Relaxed structures: amorphous SiO2/HfO2 with an oxide layer of 50% Eu and 50% Lu

Each slab has the added oxide between SiO2 below and HfO2 above. Learned potentials melted, quenched and relaxed it. DFT then relaxed only its middle, for up to 12 steps.

A slab (Eu4Hf24Lu4O108Si24), relaxed in r2SCAN:
164
Lattice="10.5 0 0 0 10.5 0 0 0 29" pbc="T T F"
O 6.974 1.133 5.058
O 4.211 0.313 5.239
O 9.504 0.503 5.248
O 8.792 3.213 5.248
O 1.548 0.157 5.283
Si 8.408 1.641 5.647
O 10.424 8.464 5.776
Si 5.689 0.572 5.909
O 9.564 5.928 5.896
Si 0.152 10.073 5.942
Si 2.854 0.858 5.955
O 3.076 2.492 6.03
Si 8.686 4.574 6.193
O 7.142 5.053 6.175
O 6.045 9.573 6.403
Si 9.586 7.378 6.673
O 4.683 4.481 6.792
O 8.088 7.968 6.773
O 5.433 1.809 6.946
Si 4.251 2.934 7.091
Si 5.97 5.375 7.239
O 8.391 1.663 7.282
O 5.741 6.997 7.318
Si 6.633 8.383 7.316
O 2.651 0.529 7.565
O 0.504 2.255 7.62
O 0.215 10.229 7.577
O 9.149 4.119 7.687
Si 9.465 2.589 8.084
Si 1.196 0.878 8.199
O 10.138 7.206 8.207
O 3.826 2.789 8.631
O 6.43 4.784 8.675
O 6.766 9.087 8.758
O 8.714 2.885 9.545
Si 7.837 4.355 9.506
O 0.84 0.677 9.727
O 8.938 5.513 9.821
Si 9.75 6.964 9.765
O 8.74 8.128 10.175
Si 3.374 2.839 10.261
Si 7.234 8.703 10.259
O 2.122 3.831 10.389
O 3.03 1.301 10.755
O 6.226 7.611 10.848
O 0.388 6.758 10.863
O 7.068 4.29 10.954
Si 1.571 0.712 11.175
O 7.429 9.923 11.286
O 4.479 3.205 11.476
Eu 0.445 4.631 11.549
O 7.031 1.807 11.891
O 0.689 1.93 11.879
O 1.458 9.871 12.028
Si 7.586 3.273 12.171
Eu 6.421 6.151 12.317
O 9.104 3.573 12.397
Si 6.887 0.322 12.498
O 8.489 6.44 12.909
Si 4.804 3.627 13.016
O 4.373 5.249 12.981
O 2.483 7.014 12.982
O 5.441 10.349 12.978
O 6.455 3.873 13.235
Lu 0.959 8.341 13.385
Si 0.774 2.272 13.45
O 1.017 3.848 13.678
O 7.854 0.29 13.825
O 2.045 1.317 13.918
Si 3.468 6.244 13.934
O 10.044 1.726 14.339
O 4.296 3.011 14.382
Si 8.98 6.224 14.414
Lu 4.34 9.455 14.431
O 0.052 6.612 14.541
O 4.655 7.271 14.554
Si 9.204 0.418 14.71
O 9.877 9.436 14.696
O 2.288 8.751 15.099
O 8.937 4.748 15.228
O 2.888 5.358 15.159
Si 2.356 1.262 15.478
O 8.01 7.036 15.465
O 3.822 0.585 15.74
Eu 0.788 4.836 15.845
O 5.975 5.295 16.022
O 2.121 2.717 16.182
O 5.646 9.227 16.191
O 8.788 0.63 16.301
Lu 4.107 3.951 16.286
O 1.347 0.331 16.392
Hf 5.257 7.173 16.596
Eu 8.438 8.885 16.651
Hf 7.806 5.288 16.817
Hf 1.726 8.833 17.022
O 6.4 1.57 17.146
Hf 5.02 0.336 17.442
O 4.114 5.845 17.407
O 1.488 6.688 17.434
O 9.503 5.821 17.698
O 3.612 8.258 17.776
O 10.328 8.567 17.795
O 6.874 7.333 17.88
Hf 8.178 1.548 18.041
O 7.454 3.649 17.959
Lu 1.553 1.629 18.103
O 10.089 2.555 18.087
O 3.755 1.762 18.158
O 2.611 4.04 18.235
O 7.75 10.075 18.584
Hf 2.742 5.967 18.782
O 2.119 10.077 18.756
Hf 10.286 6.968 19.092
O 5.186 9.94 19.265
O 4.886 4.67 19.633
O 0.832 5.243 19.599
Hf 6.831 8.545 19.639
Hf 3.643 3.067 19.723
Hf 3.47 8.977 19.744
Hf 10.074 3.7 19.804
Hf 6.746 3.88 19.861
O 1.896 7.5 20.015
O 8.414 2.213 20.062
O 8.524 4.856 20.102
O 8.607 7.611 20.086
O 5.402 2.242 20.221
O 1.65 2.331 20.164
O 5.065 7.566 20.174
O 3.381 3.428 21.807
O 6.892 3.426 21.81
O 10.389 3.428 21.81
O 3.385 8.675 21.802
O 6.893 8.675 21.804
O 10.387 8.676 21.803
O 3.383 0.899 22.002
O 6.889 0.898 21.999
O 10.385 0.899 22.005
O 3.387 6.147 22.003
O 6.885 6.146 21.998
O 10.384 6.147 22.003
Hf 1.635 2.014 22.294
Hf 5.136 2.012 22.286
Hf 8.637 2.016 22.291
Hf 1.635 7.262 22.284
Hf 5.137 7.262 22.287
Hf 8.636 7.264 22.285
Hf 3.384 4.676 23.394
Hf 6.886 4.678 23.393
Hf 10.385 4.677 23.396
Hf 3.384 9.923 23.389
Hf 6.888 9.927 23.389
Hf 10.385 9.924 23.39
O 1.635 0.57 23.82
O 5.136 0.571 23.812
O 8.635 0.573 23.819
O 1.637 3.38 23.77
O 5.133 3.381 23.758
O 8.64 3.381 23.768
O 1.634 5.823 23.817
O 5.137 5.824 23.82
O 8.632 5.825 23.817
O 1.638 8.627 23.759
O 5.137 8.63 23.758
O 8.639 8.63 23.76

A slab (Eu4Hf24Lu4O108Si24), relaxed in r2SCAN:
164
Lattice="10.5 0 0 0 10.5 0 0 0 29" pbc="T T F"
O 3.003 5.303 5.249
O 2.218 7.992 5.282
O 0.328 6.162 5.482
O 0.389 10.054 5.519
O 3.007 0.001 5.812
O 3.948 2.685 5.803
Si 1.937 6.441 5.787
O 8.006 0.011 5.94
O 5.602 4.932 6.029
O 9.13 8.247 6.008
Si 1.809 9.397 6.044
Si 4.059 4.326 6.095
O 8.254 5.712 6.247
Si 9.46 9.825 6.303
Si 9.542 6.713 6.36
Si 3.913 1.186 6.521
O 5.473 0.71 6.677
Si 6.841 5.403 7.026
Si 6.946 0.243 7.183
O 2.064 6.485 7.412
O 3.537 4.511 7.576
O 1.465 8.93 7.607
O 6.519 6.773 7.85
O 9.767 10.467 7.793
O 10.076 6.903 7.887
O 3.166 1.264 7.967
O 7.665 1.368 8.134
O 7.048 4.171 8.082
O 6.835 9.361 8.053
Si 1.074 7.456 8.247
Si 9.141 1.09 8.809
Si 6.793 7.977 8.909
O 10.055 2.446 9.045
Si 3.355 4.346 9.159
Si 3.152 0.613 9.444
O 2.046 3.473 9.513
Si 6.42 3.708 9.466
O 4.859 3.82 9.619
O 3.387 9.53 9.586
O 1.231 7.409 9.825
O 5.421 8.015 9.827
O 1.639 0.954 9.87
Si 0.918 2.404 9.94
O 3.166 5.676 10.001
O 7.926 7.75 10.035
O 9.241 0.461 10.32
O 4.366 1.318 10.273
O 7.369 3.373 10.615
Si 4.269 8.719 10.711
Si 2.189 6.632 10.877
O 0.261 2.43 11.41
O 3.26 7.689 11.482
Si 9.97 0.99 11.719
Si 7.932 7.635 11.717
O 4.807 9.784 11.819
Si 4.61 0.933 11.871
O 1.263 5.795 11.907
O 9.316 6.808 12.018
O 6.677 6.621 12.15
O 0.647 0.086 12.38
O 3.148 1.336 12.476
O 5.936 1.557 12.514
O 7.83 9.023 12.497
Lu 7.746 3.227 12.708
O 8.804 1.329 12.751
Si 10.322 5.787 12.782
O 9.567 4.357 13.056
Si 1.857 0.724 13.318
O 6.314 4.546 13.735
Si 6.237 6.196 13.685
Eu 7.26 0.16 13.929
O 2.579 9.959 14.035
O 0.3 6.317 14.229
O 1.302 1.899 14.285
O 4.818 6.727 14.308
O 7.308 6.951 14.664
O 7.778 2.433 14.778
O 4.943 1.838 15.211
Lu 9.877 3.475 15.291
Eu 2.653 5.994 15.26
Hf 6.054 3.336 15.492
O 1.848 7.951 15.649
Si 2.577 9.377 15.564
Eu 9.354 7.09 15.725
O 7.584 9.405 15.832
Eu 2.875 2.309 15.925
O 1.275 4.31 15.947
O 4.311 4.406 15.934
O 8.54 4.932 15.852
Lu 5.883 7.91 15.971
O 4.181 9.305 16.04
O 1.601 10.473 16.3
O 6.275 3.512 17.516
O 9.729 8.621 17.545
O 9.896 3.354 17.574
O 6.108 6.215 17.577
O 2.852 6.117 17.656
O 6.309 0.738 17.825
O 9.659 0.658 17.8
O 3.298 1.109 17.766
O 9.94 6.042 17.753
O 2.798 3.584 17.925
Lu 8.107 4.688 17.948
O 6.156 8.764 17.862
Hf 7.958 9.934 17.937
Hf 4.54 4.728 18.048
Hf 1.021 4.61 18.089
O 2.706 9.005 18.124
Hf 0.828 9.867 18.082
Hf 4.503 9.977 18.21
Hf 9.758 2.037 19.283
Hf 6.353 2.061 19.323
Hf 6.248 7.328 19.348
Hf 9.719 7.312 19.322
Hf 2.736 7.38 19.334
Hf 2.871 2.147 19.399
O 8.06 3.149 19.433
O 8.028 8.472 19.401
O 0.985 3.17 19.538
O 4.664 3.24 19.491
O 0.883 8.398 19.556
O 4.526 8.434 19.64
O 1.089 0.661 19.659
O 1.111 5.883 19.739
O 4.545 5.921 19.73
O 8.002 5.964 19.718
O 8.023 0.64 19.769
O 4.563 0.692 19.858
O 2.793 1.806 21.434
O 6.29 1.807 21.431
O 9.791 1.808 21.432
O 2.793 7.054 21.418
O 6.297 7.057 21.417
O 9.8 7.054 21.415
O 2.796 4.524 21.617
O 6.295 4.528 21.61
O 9.795 4.527 21.615
O 2.795 9.779 21.622
O 6.293 9.781 21.626
O 9.796 9.781 21.619
Hf 1.045 0.395 21.914
Hf 4.544 0.396 21.918
Hf 8.045 0.396 21.915
Hf 1.046 5.642 21.898
Hf 4.545 5.643 21.897
Hf 8.045 5.645 21.896
Hf 2.795 3.059 23.016
Hf 6.294 3.063 23.011
Hf 9.793 3.061 23.014
Hf 2.794 8.303 23.006
Hf 6.295 8.305 23.007
Hf 9.797 8.303 23.003
O 1.04 1.761 23.388
O 4.546 1.764 23.391
O 8.043 1.766 23.387
O 1.045 4.204 23.431
O 4.546 4.209 23.432
O 8.042 4.21 23.43
O 1.045 7.006 23.374
O 4.548 7.011 23.369
O 8.047 7.012 23.369
O 1.045 9.448 23.435
O 4.541 9.452 23.441
O 8.048 9.452 23.436

A slab (Eu4Hf24Lu4O108Si24), relaxed in r2SCAN:
164
Lattice="10.5 0 0 0 10.5 0 0 0 29" pbc="T T F"
O 2.867 2.865 5.318
O 5.545 3.432 5.284
O 0.218 3.483 5.28
O 0.972 0.906 5.416
O 7.656 1.917 5.353
O 0.403 8.743 5.473
O 8.999 10.304 5.473
O 10.279 6.094 5.59
O 8.203 4.44 5.689
Si 1.363 2.436 5.807
Si 7.058 3.302 5.901
Si 9.795 4.607 6.04
O 2.228 7.192 6.003
Si 0.024 10.211 5.994
Si 7.805 0.562 6.218
Si 4.264 2.882 6.164
Si 0.621 7.326 6.213
O 6.435 10.212 6.214
O 4.045 9.175 6.463
O 4.459 1.349 6.693
Si 3.308 7.849 7.011
Si 5.028 10.358 6.996
O 4.31 6.599 7.301
O 1.403 2.57 7.428
O 4.238 3.925 7.421
O 6.815 3.069 7.472
O 0.079 10.281 7.632
O 10.083 4.404 7.652
O 8.265 0.832 7.763
O 2.075 5.135 7.833
O 0.199 7.421 7.798
Si 3.682 5.298 8.055
Si 1.043 3.939 8.228
O 2.537 8.238 8.4
O 5.268 10.115 8.575
Si 9.358 0.05 8.684
Si 7.323 2.394 8.831
Si 1.129 7.82 9.071
O 8.405 9.247 9.053
O 4.216 5.526 9.554
O 6.337 1.54 9.783
O 8.168 3.284 9.77
O 1.12 3.888 9.851
O 9.754 0.889 9.971
O 0.472 8.874 10.034
Si 5.383 0.158 10.118
O 1.384 6.529 10.065
Si 7.783 8.819 10.51
O 6.358 9.512 10.75
Si 1.439 5.121 10.889
O 7.762 7.222 10.866
O 4.213 0.54 11.091
Si 4.243 5.897 11.133
Si 9.665 0.398 11.568
O 2.952 4.958 11.599
O 5.765 5.622 11.646
O 3.912 7.415 11.617
O 8.839 9.431 11.57
Lu 7.28 2.996 11.762
Si 7.254 6.194 12.071
Eu 0.223 7.963 12.07
O 8.578 1.41 12.197
O 0.524 5.38 12.159
O 8.135 4.871 12.286
O 0.445 0.026 12.417
O 5.235 2.859 12.562
Lu 3.516 1.184 13.118
Si 3.603 7.845 13.202
O 1.996 8.037 13.347
O 7.376 6.968 13.492
O 4.414 9.098 13.751
O 2.32 2.816 13.855
Lu 1.88 4.926 13.909
O 3.802 6.318 13.918
O 7.317 2.863 14.014
O 9.663 8.348 14.001
Si 5.695 2.947 14.133
O 7.273 9.437 14.384
O 10.09 2.718 14.45
Lu 9.069 4.538 14.509
Si 8.133 8.078 14.477
Eu 8.555 0.987 14.552
O 5.039 1.557 14.697
O 2.342 0.329 14.757
O 5.417 4.4 14.83
O 0.282 5.555 14.883
Hf 1.18 1.873 15.318
Si 4.445 5.621 15.293
Eu 1.025 9.053 15.317
Eu 5.456 9.999 15.622
O 10.312 0.418 15.815
O 3.141 4.805 15.904
O 8.238 7.457 15.971
O 5.013 6.851 16.134
O 8.208 4.16 16.315
O 7.459 0.502 16.464
O 2.51 8.18 16.58
O 1.683 2.521 17.147
O 4.619 2.295 17.648
Hf 3.293 3.7 17.709
O 10.209 8.998 17.672
O 4.987 9.139 17.676
Hf 3.826 7.48 17.758
O 10.135 5.635 17.852
Hf 8.888 7.313 17.857
Hf 8.715 0.176 17.954
O 9.543 2.111 18.039
Hf 8.684 4.069 18.129
O 4.271 5.474 18.126
O 7.76 8.821 18.546
O 7.562 5.977 18.576
O 1.773 0.374 19.076
O 7.118 0.635 19.141
O 6.97 3.602 19.085
O 2.065 7.348 19.123
Hf 0.716 2.086 19.186
O 1.923 3.944 19.2
Hf 5.666 2.034 19.313
Hf 5.831 5.378 19.389
Hf 0.839 5.685 19.429
Hf 0.86 9.153 19.351
Hf 6.005 9.329 19.383
O 5.049 7.393 19.699
O 9.884 0.214 19.799
O 9.985 7.352 19.815
O 4.691 0.313 19.889
O 4.58 3.752 19.882
O 9.976 3.924 19.854
O 0.604 2.079 21.454
O 5.852 2.078 21.452
O 0.605 5.58 21.455
O 5.855 5.58 21.455
O 0.605 9.079 21.454
O 5.855 9.079 21.455
O 3.326 2.077 21.649
O 8.576 2.077 21.648
O 3.325 5.575 21.649
O 8.577 5.576 21.65
O 3.327 9.075 21.65
O 8.576 9.076 21.65
Hf 4.439 0.326 21.937
Hf 9.69 0.326 21.937
Hf 4.44 3.826 21.938
Hf 9.691 3.825 21.938
Hf 4.441 7.326 21.939
Hf 9.69 7.327 21.938
Hf 1.854 2.075 23.038
Hf 7.103 2.075 23.038
Hf 1.854 5.574 23.04
Hf 7.105 5.574 23.039
Hf 1.855 9.073 23.039
Hf 7.104 9.074 23.038
O 0.558 0.328 23.411
O 5.808 0.33 23.411
O 0.558 3.828 23.412
O 5.809 3.829 23.41
O 0.558 7.33 23.414
O 5.808 7.329 23.413
O 3 0.324 23.46
O 8.25 0.324 23.46
O 3 3.825 23.463
O 8.25 3.824 23.462
O 2.999 7.322 23.462
O 8.249 7.324 23.462

A slab (Eu4Hf24Lu4O108Si24), relaxed in r2SCAN:
164
Lattice="10.5 0 0 0 10.5 0 0 0 29" pbc="T T F"
O 1.528 5.65 5.214
O 10.086 7.745 5.313
O 2.357 2.89 5.415
O 7.409 8.107 5.402
O 4.692 8.739 5.355
O 2.846 0.21 5.463
O 0.362 1.265 5.489
O 3.949 4.829 5.839
O 2.122 8.178 5.834
Si 0.961 7.053 5.895
O 8.904 10.155 5.883
Si 1.901 1.433 5.977
Si 2.369 4.428 5.969
Si 8.849 8.543 6.035
O 8.444 2.309 6.115
O 6.804 4.389 6.128
Si 3.306 9.261 6.061
Si 5.981 8.136 6.165
Si 9.491 1.085 6.335
Si 5.364 5.053 6.609
O 5.612 6.641 6.648
Si 8.04 3.655 6.938
O 9.398 4.539 7.19
O 1.598 4.3 7.424
O 0.579 6.617 7.413
O 6.166 9.104 7.473
O 1.927 1.31 7.61
O 8.875 8.168 7.609
O 3.611 9.394 7.661
O 9.86 1.13 7.922
Si 0.256 5.11 7.928
O 5.057 4.369 8.04
O 7.438 3.297 8.415
Si 4.966 9.235 8.552
Si 0.757 1.27 8.726
Si 6.093 3.804 9.158
Si 8.83 8.13 9.221
O 4.846 7.835 9.303
O 0.779 2.624 9.512
O 0.109 5.06 9.536
O 5.209 10.479 9.557
O 0.796 0.031 9.753
O 8.623 9.676 9.821
O 7.854 7.056 9.912
O 5.435 2.569 9.969
O 10.357 8.074 9.966
O 6.535 4.836 10.344
Si 0.123 3.706 10.533
Si 10.13 9.693 10.463
O 3.503 5.901 10.625
Si 5.403 1.112 10.669
Si 4.262 7.311 10.735
O 9.124 3.354 10.955
Si 7.002 6.263 11.081
O 3.276 8.417 11.358
O 6.81 0.965 11.503
O 5.702 7.102 11.55
O 4.23 1.159 11.802
O 1.131 3.715 11.764
Lu 1.37 7.807 11.784
O 10.405 9.667 12.027
Lu 7.592 3.552 12.229
Eu 3.055 4.5 12.22
O 7.765 5.714 12.391
O 1.754 6.174 12.836
O 5.408 3.907 12.918
Si 7.225 0.57 13.065
Si 4.274 0.884 13.413
O 7.894 9.653 13.38
O 8.239 1.772 13.459
O 9.779 7.253 13.538
O 3.707 9.927 13.742
O 5.83 0.854 13.902
O 1.378 8.721 13.907
Hf 9.786 9.211 13.995
O 3.348 2.007 14.148
Si 5.875 4.265 14.415
O 7.478 3.96 14.532
O 2.831 4.596 14.557
Si 2.741 9.084 14.697
O 5.859 5.84 14.839
Eu 8.232 6.352 14.82
Eu 1.152 6.285 14.853
O 3.369 7.594 15.009
Si 3.373 3.237 15.231
O 9.91 0.255 15.385
O 4.996 3.461 15.532
Eu 8.838 2.272 15.568
O 9.881 4.91 15.64
O 9.734 8.207 15.85
Hf 5.005 7.193 16.061
O 6.601 8.246 16.092
O 2.496 9.793 16.09
O 2.526 3.1 16.593
Hf 9.965 9.689 17.196
O 8.241 0.682 17.429
O 7.987 3.321 17.466
O 4.747 5.8 17.63
O 4.387 8.362 17.611
Lu 9.764 4.808 17.741
O 1.374 5.619 17.704
O 7.89 5.925 17.699
O 4.61 0.411 17.84
O 1.075 0.489 17.816
Lu 6.487 9.669 17.813
O 4.761 3.305 18.11
Hf 3.02 4.348 18.079
O 0.933 8.473 18.07
Hf 2.818 9.753 18.061
Hf 6.44 4.392 18.229
O 8.588 8.747 18.359
O 10.084 2.993 18.85
Hf 8.248 1.805 19.16
Hf 1.042 1.699 19.35
Hf 4.755 1.708 19.318
Hf 1.318 6.98 19.27
Hf 4.607 7.165 19.314
Hf 8.005 7.155 19.303
O 2.581 3.03 19.395
O 6.288 8.239 19.384
O 6.641 3.014 19.631
O 9.902 6.135 19.608
O 2.924 8.269 19.584
O 6.494 0.53 19.68
O 3.003 5.729 19.738
O 2.917 0.519 19.772
O 9.824 0.592 19.838
O 6.351 5.73 19.785
O 1.157 1.682 21.414
O 4.658 1.681 21.416
O 8.16 1.684 21.416
O 1.16 6.93 21.414
O 4.659 6.931 21.411
O 8.158 6.933 21.413
O 1.163 4.405 21.61
O 4.661 4.404 21.611
O 8.16 4.406 21.609
O 1.165 9.656 21.612
O 4.661 9.654 21.611
O 8.161 9.656 21.61
Hf 2.913 0.27 21.901
Hf 6.411 0.27 21.901
Hf 9.912 0.269 21.898
Hf 2.911 5.519 21.898
Hf 6.411 5.52 21.897
Hf 9.911 5.52 21.896
Hf 1.161 2.933 22.999
Hf 4.661 2.934 23
Hf 8.161 2.934 22.999
Hf 1.162 8.183 22.998
Hf 4.66 8.182 22.998
Hf 8.16 8.184 22.998
O 2.909 1.641 23.371
O 6.411 1.641 23.371
O 9.911 1.637 23.371
O 2.911 4.082 23.428
O 6.412 4.082 23.425
O 9.911 4.079 23.421
O 2.913 6.891 23.368
O 6.409 6.89 23.368
O 9.91 6.888 23.368
O 2.912 9.331 23.43
O 6.411 9.331 23.426
O 9.911 9.328 23.422

A slab (Eu4Hf24Lu4O108Si24), relaxed in r2SCAN:
164
Lattice="10.5 0 0 0 10.5 0 0 0 29" pbc="T T F"
O 2.196 9.582 5.164
O 3.457 1.497 5.304
O 4.907 9.695 5.323
O 2.229 6.995 5.449
O 3.56 4.339 5.547
O 10.252 8.343 5.68
Si 3.481 10.419 5.735
Si 1.383 8.343 5.883
O 7.583 8.795 5.934
Si 3.714 2.834 6.233
Si 2.72 5.62 6.213
O 10.402 2.577 6.444
Si 6.082 9.27 6.399
O 9.355 0.16 6.519
O 1.267 4.969 6.534
Si 9.071 9.065 6.59
O 5.261 2.635 6.754
O 6.335 0.138 7.215
Si 0.986 3.529 7.208
Si 9.438 1.567 7.3
O 2.467 2.821 7.33
O 5.471 8.047 7.263
O 3.37 10.364 7.375
O 7.912 2.169 7.453
O 3.667 6.087 7.46
O 1.453 8.596 7.489
Si 6.341 1.71 7.57
O 9.073 8.654 8.179
Si 4.519 7.212 8.272
Si 2.511 9.425 8.393
O 0.241 3.894 8.581
O 10.253 1.353 8.694
O 9.43 6.233 8.92
O 3.45 8.221 8.983
O 5.914 1.775 9.149
O 5.352 6.354 9.316
Si 9.011 7.689 9.446
O 1.755 10.265 9.503
Si 9.986 4.867 9.628
Si 0.734 0.951 9.919
O 7.527 7.603 10.037
O 8.72 4.095 10.28
O 1.676 2.108 10.539
Si 6.264 6.769 10.569
O 9.904 8.306 10.654
Si 5.82 1.673 10.752
O 0.496 5.332 10.78
O 10.275 0.405 11.087
O 6.02 0.119 11.296
O 4.319 2.058 11.288
O 2.862 4.271 11.327
O 6.633 5.408 11.319
O 6.84 2.731 11.438
O 5.451 7.88 11.416
Si 2.825 2.675 11.539
Si 7.668 4.151 11.535
Si 1.731 5.34 11.827
Si 9.927 9.484 11.762
O 2.332 6.787 11.994
Si 5.228 9.345 12.016
O 3.682 9.87 12.002
O 8.456 9.726 12.446
O 8.399 4.45 12.917
O 0.499 9.139 12.914
O 2.568 2.318 13.114
Lu 2.555 8.477 13.077
O 1.1 4.781 13.238
O 5.371 9.155 13.647
Si 7.958 0.004 13.766
Eu 4.267 0.891 13.842
O 6.681 0.931 13.927
Lu 9.74 5.399 14.178
O 9.261 0.862 14.383
O 2.293 10.082 14.669
Lu 1.606 3.374 14.785
O 3.411 7.574 14.842
O 9.821 7.54 14.877
O 7.888 9.458 15.023
Lu 0.154 9.569 15.039
O 9.971 3.26 15.102
O 6.589 6.914 15.227
O 5.53 2.766 15.329
O 3.369 4.409 15.567
Si 9.648 1.822 15.712
Hf 5.105 8.225 15.66
O 0.772 5.207 15.808
O 4.665 10.345 15.872
O 3.062 1.906 15.964
O 8.598 5.519 16.026
Si 4.156 3.098 16.097
Hf 8.25 7.685 16.107
O 0.454 1.001 16.182
Eu 6.691 0.56 16.316
Eu 6.435 4.982 16.439
Eu 2.485 6.439 16.449
Hf 2.74 10.32 16.64
O 1.277 8.908 16.787
O 8.472 1.961 16.863
O 4.825 6.511 17.061
O 6.618 8.873 17.113
Hf 10.023 4.95 17.407
O 9.238 9.124 17.362
O 3.794 8.646 17.493
O 4.749 3.407 17.569
O 0.663 3.384 17.832
O 0.733 6.567 17.952
O 7.941 6.92 18.088
O 7.962 4.186 18.22
O 1.934 0.349 18.487
O 7.109 0.471 18.642
Hf 0.368 9.36 18.589
Hf 4.435 7.342 18.919
Hf 7.742 9.081 18.886
Hf 8.025 2.208 18.994
O 3.108 5.543 18.987
O 9.914 0.548 19.058
Hf 0.931 1.983 19.17
O 5.742 5.582 19.343
Hf 4.446 3.978 19.41
O 9.818 5.459 19.557
Hf 7.804 5.679 19.609
O 2.68 2.937 19.84
O 6.234 2.925 19.834
Hf 1.276 6.085 19.753
O 2.454 7.842 19.795
O 6.128 8.172 19.78
O 9.586 8.326 19.823
O 9.658 2.834 19.922
O 0.9 4.383 21.444
O 4.399 4.381 21.445
O 7.901 4.383 21.444
O 0.9 9.631 21.426
O 4.396 9.63 21.425
O 7.899 9.63 21.427
O 0.901 1.859 21.635
O 4.404 1.857 21.634
O 7.903 1.859 21.636
O 0.9 7.104 21.627
O 4.401 7.105 21.628
O 7.901 7.104 21.627
Hf 2.653 2.973 21.93
Hf 6.152 2.973 21.931
Hf 9.652 2.975 21.93
Hf 2.651 8.222 21.91
Hf 6.151 8.221 21.91
Hf 9.651 8.22 21.91
Hf 0.902 0.385 23.013
Hf 4.402 0.383 23.013
Hf 7.903 0.385 23.015
Hf 0.9 5.641 23.023
Hf 4.4 5.642 23.024
Hf 7.9 5.641 23.025
O 2.652 1.534 23.45
O 2.649 4.349 23.399
O 6.151 4.349 23.399
O 9.649 4.349 23.399
O 2.65 6.79 23.444
O 6.15 6.791 23.445
O 9.65 6.79 23.445
O 2.652 9.596 23.378
O 6.149 9.596 23.377
O 9.654 9.594 23.378
O 6.154 1.534 23.452
O 9.652 1.533 23.452

A slab (Eu4Hf24Lu4O108Si24), relaxed in r2SCAN:
164
Lattice="10.5 0 0 0 10.5 0 0 0 29" pbc="T T F"
O 2.8 1.732 5.119
O 3.78 4.45 5.212
O 2.109 9.531 5.352
O 5.702 6.305 5.467
O 2.849 6.98 5.544
Si 3.501 2.99 5.901
Si 4.111 5.93 5.863
O 8.087 7.658 5.938
Si 2.239 0.499 6.05
O 0.204 7.961 6.25
Si 1.842 8.138 6.193
O 8.111 5.045 6.34
Si 7.133 6.383 6.339
O 4.866 2.257 6.391
O 0.777 1.049 6.476
O 9.102 10.183 6.455
Si 9.228 8.556 6.707
O 8.94 2.442 6.764
Si 9.775 1.052 7.064
O 2.535 3.349 7.166
O 3.264 0.193 7.331
Si 8.142 3.76 7.365
O 4.159 5.885 7.487
O 6.579 3.515 7.643
O 2.259 8.384 7.762
Si 5.511 2.351 7.866
O 6.653 6.576 7.882
O 4.837 8.443 7.896
Si 3.508 9.333 8.225
Si 5.133 6.892 8.33
O 8.918 8.432 8.298
O 6.283 1.079 8.511
O 9.939 0.973 8.684
Si 2.794 3.078 8.735
O 4.367 2.756 8.934
O 8.663 4.085 8.876
O 1.919 1.792 9.156
Si 8.064 8.707 9.65
O 6.486 9.2 9.56
Si 0.506 1.443 9.775
O 2.321 4.244 9.775
O 3.348 9.602 9.782
Si 6.789 0.296 9.856
O 5.036 6.578 9.887
O 8.41 10.253 10.212
Si 9.183 3.973 10.417
O 10.283 2.695 10.565
O 8.16 7.507 10.714
O 0.619 0.21 10.771
O 9.763 5.425 10.868
O 6.657 1.237 11.123
O 0.092 8.01 11.175
O 8.071 3.393 11.407
Si 2.725 4.555 11.36
Si 4.532 6.793 11.416
Si 3.508 9.579 11.407
O 3.046 6.157 11.49
Si 9.46 6.889 11.502
O 4.014 3.703 11.71
O 4.521 8.358 11.775
Si 0.594 9.433 11.802
O 3.945 0.492 11.918
Lu 8.761 1.253 11.927
Lu 5.96 3.203 12.069
O 2.124 9.17 12.202
O 1.506 4.298 12.431
O 5.558 6.032 12.406
O 10.063 10.022 12.871
O 9.237 6.79 13.106
O 5.623 1.956 13.587
O 8.374 1.235 13.854
O 6.77 4.38 13.878
Eu 3.774 1.003 14.028
Si 1.343 3.825 13.987
Si 5.974 5.783 13.99
O 2.555 2.826 14.364
O 10.357 3.295 14.359
O 6.928 7.086 14.405
Si 8.569 7.146 14.555
Lu 9.844 0.04 14.953
O 4.778 5.734 15.041
O 8.803 8.655 15.092
Eu 7.044 2.447 15.207
O 1.499 4.94 15.228
O 4.54 9.712 15.198
O 1.443 10.436 15.342
O 8.991 6.115 15.742
Eu 6.63 9.352 15.926
Eu 3.627 4.109 15.998
Hf 10.132 4.4 16.149
O 4.981 2.204 16.208
Lu 2.869 9.291 16.294
O 8.207 0.605 16.394
O 8.556 3.345 16.579
O 0.254 2.995 17.65
O 6.768 7.832 17.623
O 3.708 8.081 17.787
O 6.071 10.346 17.796
O 3.161 0.195 17.924
O 3.159 2.801 17.93
O 3.71 5.351 17.851
O 10.162 5.544 17.891
O 10.438 0.404 18.02
Hf 8.804 1.781 17.989
O 6.774 5.327 18.046
Hf 4.965 1.589 18.18
Hf 8.422 6.546 18.151
O 6.849 2.328 18.25
Hf 1.608 1.603 18.426
Hf 5.099 6.735 18.358
O 8.784 8.311 19.074
O 1.474 8.494 19.187
Hf 6.761 9.479 19.43
Hf 6.85 3.958 19.541
Hf 0.007 4.336 19.525
Hf 3.285 4.262 19.512
Hf 3.327 9.29 19.484
Hf 10.362 9.528 19.519
O 4.992 3.062 19.646
O 8.798 3.146 19.551
O 8.438 0.304 19.804
O 1.545 3.006 19.849
O 5.171 8.22 19.79
O 8.547 5.647 19.939
O 5.02 0.297 19.958
O 1.614 0.35 20.021
O 1.622 5.517 19.988
O 5.037 5.558 20.014
O 3.318 4.401 21.597
O 6.818 4.4 21.599
O 10.317 4.402 21.601
O 3.318 9.65 21.598
O 6.817 9.651 21.599
O 10.317 9.652 21.597
O 3.318 1.677 21.794
O 6.819 1.678 21.796
O 10.318 1.678 21.795
O 3.318 6.928 21.796
O 6.819 6.927 21.795
O 10.319 6.93 21.792
Hf 1.567 0.565 22.08
Hf 5.068 0.565 22.082
Hf 8.567 0.566 22.082
Hf 1.567 5.816 22.083
Hf 5.068 5.815 22.083
Hf 8.569 5.815 22.083
Hf 3.318 3.151 23.181
Hf 6.818 3.152 23.183
Hf 10.318 3.151 23.183
Hf 3.318 8.401 23.183
Hf 6.82 8.4 23.182
Hf 10.319 8.4 23.181
O 1.567 2.005 23.606
O 5.068 2.005 23.607
O 8.569 2.007 23.608
O 1.571 4.446 23.555
O 5.064 4.446 23.556
O 8.565 4.447 23.557
O 1.567 7.255 23.608
O 5.069 7.255 23.607
O 8.571 7.255 23.608
O 1.566 9.696 23.553
O 5.067 9.695 23.556
O 8.567 9.695 23.555
